Relaxed structures: Pm-3m HfRu(111) on R-3m CdCl2(0001)

3 cells of HfRu(111) on 4 of CdCl2(0001), with [11-2] along [1-210]; the film is strained by −2.6% and −2.6% in the plane and +2.9% along its normal. The learned potential PET-MAD placed the film on the substrate, for up to three pairs of terminations. DFT then relaxed up to 6 Å on each side of the interface, with the rest of the substrate held and the rest of the film rigid, and the same atoms of each slab alone.

The interface (16 Cd, 32 Cl, 21 Hf and 21 Ru atoms), relaxed in r2SCAN+rVV10:
90
Lattice="7.6803 0 0 -3.8401 6.6513 0 0 0 48" pbc="T T F"
Cl 1.917 1.107 6.755
Cl 5.757 1.107 6.755
Cl -0.003 4.432 6.755
Cl 3.837 4.432 6.755
Cd 1.918 3.325 8.198
Cd 5.758 3.325 8.198
Cd -0.002 6.651 8.198
Cd 3.838 6.651 8.198
Cl -0.003 2.217 9.634
Cl 3.838 2.217 9.634
Cl -1.923 5.542 9.634
Cl 1.918 5.542 9.634
Cl 0 0 12.595
Cl 3.84 0 12.595
Cl -1.92 3.326 12.595
Cl 1.92 3.326 12.595
Cd 0 2.217 14.035
Cd 3.84 2.217 14.035
Cd -1.92 5.543 14.035
Cd 1.92 5.543 14.035
Cl 1.92 1.109 15.474
Cl 5.76 1.109 15.474
Cl 0 4.434 15.474
Cl 3.84 4.434 15.474
Cl 0 2.217 18.387
Cl 3.84 2.217 18.387
Cl -1.92 5.543 18.387
Cl 1.92 5.543 18.387
Cd 1.92 1.109 19.827
Cd 5.76 1.109 19.827
Cd 0 4.434 19.827
Cd 3.84 4.434 19.827
Cl 0 0 21.266
Cl 3.84 0 21.266
Cl -1.92 3.326 21.266
Cl 1.92 3.326 21.266
Cl 2.205 1.283 23.931
Cl 5.447 1.328 24.074
Cd -0.08 0.249 24.329
Cl -0.018 4.662 24.34
Cl 4.05 4.485 24.355
Cd 1.962 3.59 25.439
Cd 3.788 0.168 25.7
Cl 0.232 1.839 26.36
Cl 1.898 5.866 27.14
Cl 3.432 2.596 27.527
Cl -1.927 6.105 27.596
Cd -0.393 3.265 28.291
Ru 0.953 0.984 29.362
Ru 1.021 5.326 29.397
Ru 4.896 3.1 29.461
Hf 2.274 3.164 30.048
Hf 6.114 0.937 30.134
Hf -1.556 5.388 30.087
Ru 3.55 0.94 31.199
Ru -0.28 3.157 31.203
Ru 3.555 5.382 31.183
Hf 1 0.952 32.029
Hf 4.829 3.173 32.052
Hf 0.993 5.369 32.056
Ru 6.112 0.95 33.03
Ru 2.273 3.167 33.026
Ru -1.566 5.382 33.033
Hf 3.55 0.951 33.958
Hf -0.288 3.164 33.96
Hf 3.555 5.389 33.958
Ru 0.991 0.953 34.93
Ru 4.831 3.17 34.93
Ru 0.991 5.387 34.93
Hf 6.111 0.953 35.886
Hf 2.271 3.17 35.886
Hf -1.569 5.387 35.886
Ru 3.551 0.951 36.844
Ru -0.289 3.168 36.844
Ru 3.551 5.385 36.844
Hf 0.991 0.951 37.814
Hf 4.831 3.168 37.814
Hf 0.991 5.385 37.814
Ru 6.111 0.949 38.772
Ru 2.271 3.166 38.772
Ru -1.569 5.383 38.772
Hf 3.553 0.95 39.789
Hf -0.287 3.167 39.789
Hf 3.553 5.384 39.789
Ru 0.991 0.948 40.595
Ru 4.832 3.165 40.595
Ru 0.991 5.382 40.595
Hf 6.115 0.95 41.567
Hf 2.274 3.167 41.567
Hf -1.566 5.384 41.567

The strained slab of Pm-3m HfRu(111) alone (21 Hf and 21 Ru atoms), relaxed in r2SCAN+rVV10:
42
Lattice="7.6803 0 0 -3.8401 6.6513 0 0 0 25.6" pbc="T T F"
Ru 1.15 1.059 6.763
Ru 4.991 3.276 6.763
Ru 1.15 5.492 6.763
Hf 6.271 1.06 7.439
Hf 2.431 3.277 7.439
Hf -1.409 5.494 7.439
Ru 3.711 1.06 8.454
Ru -0.129 3.277 8.454
Ru 3.711 5.494 8.454
Hf 1.152 1.06 9.33
Hf 4.992 3.277 9.33
Hf 1.151 5.494 9.33
Ru 6.271 1.058 10.323
Ru 2.431 3.275 10.323
Ru -1.409 5.492 10.323
Hf 3.711 1.058 11.254
Hf -0.129 3.276 11.254
Hf 3.711 5.493 11.254
Ru 1.152 1.059 12.221
Ru 4.992 3.276 12.221
Ru 1.152 5.493 12.221
Hf 6.272 1.059 13.177
Hf 2.432 3.276 13.177
Hf -1.408 5.493 13.177
Ru 3.712 1.057 14.135
Ru -0.128 3.274 14.135
Ru 3.712 5.491 14.135
Hf 1.152 1.057 15.106
Hf 4.992 3.274 15.106
Hf 1.152 5.491 15.106
Ru 6.272 1.055 16.063
Ru 2.432 3.272 16.063
Ru -1.408 5.489 16.063
Hf 3.714 1.056 17.08
Hf -0.126 3.273 17.08
Hf 3.714 5.49 17.08
Ru 1.152 1.054 17.886
Ru 4.992 3.271 17.886
Ru 1.152 5.488 17.886
Hf 6.275 1.056 18.858
Hf 2.435 3.273 18.858
Hf -1.405 5.49 18.858

The interface (16 Cd, 32 Cl, 21 Hf and 21 Ru atoms), relaxed in r2SCAN+rVV10:
90
Lattice="7.6803 0 0 -3.8401 6.6513 0 0 0 50.4" pbc="T T F"
Cl 1.917 1.107 7.635
Cl 5.757 1.107 7.635
Cl -0.003 4.432 7.635
Cl 3.837 4.432 7.635
Cd 1.918 3.325 9.079
Cd 5.758 3.325 9.079
Cd -0.002 6.651 9.079
Cd 3.838 6.651 9.079
Cl -0.003 2.217 10.514
Cl 3.838 2.217 10.514
Cl -1.923 5.542 10.514
Cl 1.918 5.542 10.514
Cl 0 0 13.476
Cl 3.84 0 13.476
Cl -1.92 3.326 13.476
Cl 1.92 3.326 13.476
Cd 0 2.217 14.916
Cd 3.84 2.217 14.916
Cd -1.92 5.543 14.916
Cd 1.92 5.543 14.916
Cl 1.92 1.109 16.355
Cl 5.76 1.109 16.355
Cl 0 4.434 16.355
Cl 3.84 4.434 16.355
Cl 0 2.217 19.268
Cl 3.84 2.217 19.268
Cl -1.92 5.543 19.268
Cl 1.92 5.543 19.268
Cd 1.92 1.109 20.708
Cd 5.76 1.109 20.708
Cd 0 4.434 20.708
Cd 3.84 4.434 20.708
Cl 0 0 22.147
Cl 3.84 0 22.147
Cl -1.92 3.326 22.147
Cl 1.92 3.326 22.147
Cl 1.955 1.073 25.033
Cl 5.697 1.097 25.035
Cl 0.004 4.501 25.036
Cl 3.83 4.445 25.072
Cd 0.006 0.043 26.406
Cd 1.874 3.329 26.39
Cd 5.77 3.303 26.398
Cd 3.831 0.01 26.571
Cl -0.007 2.233 27.924
Cl 3.64 2.243 28.085
Cl -1.853 5.39 28.084
Cl 2.006 5.708 28.088
Hf 2.598 2.233 30.628
Hf -1.338 4.503 30.63
Hf 2.502 6.61 30.634
Ru -0.027 2.231 31.632
Ru 3.813 0.013 31.666
Ru 3.813 4.446 31.67
Hf 1.247 0.023 32.445
Hf 5.104 2.23 32.446
Hf 1.246 4.435 32.445
Ru 6.369 0.006 33.456
Ru 2.535 2.227 33.455
Ru -1.311 4.448 33.456
Hf 3.811 0.01 34.397
Hf -0.029 2.227 34.381
Hf 3.811 4.444 34.398
Ru 1.25 0.011 35.376
Ru 5.093 2.226 35.376
Ru 1.249 4.442 35.377
Hf 6.37 0.009 36.309
Hf 2.53 2.226 36.309
Hf -1.31 4.443 36.309
Ru 3.81 0.009 37.265
Ru -0.03 2.226 37.265
Ru 3.81 4.443 37.265
Hf 1.251 0.008 38.246
Hf 5.091 2.225 38.246
Hf 1.251 4.442 38.246
Ru 6.37 0.006 39.17
Ru 2.53 2.224 39.17
Ru -1.31 4.441 39.17
Hf 3.811 0.006 40.175
Hf -0.029 2.224 40.175
Hf 3.811 4.441 40.175
Ru 1.25 0.004 41.03
Ru 5.09 2.221 41.03
Ru 1.25 4.438 41.03
Hf 6.371 0.004 42.084
Hf 2.531 2.221 42.084
Hf -1.309 4.438 42.084
Ru -0.029 2.215 42.745
Ru 3.811 4.432 42.745
Ru -0.029 6.649 42.745

The strained slab of Pm-3m HfRu(111) alone (21 Hf and 21 Ru atoms), relaxed in r2SCAN+rVV10:
42
Lattice="7.6803 0 0 -3.8401 6.6513 0 0 0 25.6" pbc="T T F"
Hf 6.37 0.021 6.783
Hf 2.531 2.237 6.783
Hf -1.31 4.454 6.783
Ru 3.81 0.019 7.752
Ru -0.03 2.236 7.752
Ru 3.81 4.453 7.752
Hf 1.249 0.018 8.546
Hf 5.089 2.235 8.547
Hf 1.249 4.452 8.546
Ru 6.368 0.016 9.553
Ru 2.528 2.233 9.553
Ru -1.313 4.45 9.553
Hf 3.807 0.016 10.503
Hf -0.033 2.233 10.503
Hf 3.807 4.45 10.503
Ru 1.247 0.016 11.487
Ru 5.087 2.233 11.487
Ru 1.247 4.45 11.487
Hf 6.367 0.015 12.422
Hf 2.526 2.232 12.422
Hf -1.314 4.45 12.422
Ru 3.806 0.015 13.378
Ru -0.034 2.232 13.378
Ru 3.806 4.45 13.378
Hf 1.247 0.015 14.36
Hf 5.087 2.232 14.36
Hf 1.247 4.449 14.36
Ru 6.366 0.013 15.283
Ru 2.526 2.23 15.283
Ru -1.314 4.447 15.283
Hf 3.807 0.013 16.288
Hf -0.033 2.23 16.288
Hf 3.807 4.447 16.288
Ru 1.246 0.01 17.143
Ru 5.086 2.227 17.143
Ru 1.246 4.444 17.143
Hf 6.367 0.01 18.198
Hf 2.527 2.227 18.198
Hf -1.313 4.444 18.198
Ru 3.807 0.004 18.858
Ru -0.033 2.221 18.858
Ru 3.807 4.439 18.858
